Relaxed crystal structures

Ni2Sn (P63/mmc), relaxed in r2SCAN:
{"group": "P6_3/mmc", "cell": {"a": 4.245, "c": 5.227}, "sites": [["Ni", "2a", 0, 0, 0], ["Ni", "2c", "1/3", "2/3", 0.25], ["Sn", "2d", "1/3", "2/3", 0.75]]}

Ni2Sn (P63/mmc), relaxed in BEEF-vdW:
{"group": "P6_3/mmc", "cell": {"a": 4.321, "c": 5.319}, "sites": [["Ni", "2a", 0, 0, 0], ["Ni", "2c", "1/3", "2/3", 0.25], ["Sn", "2d", "1/3", "2/3", 0.75]]}
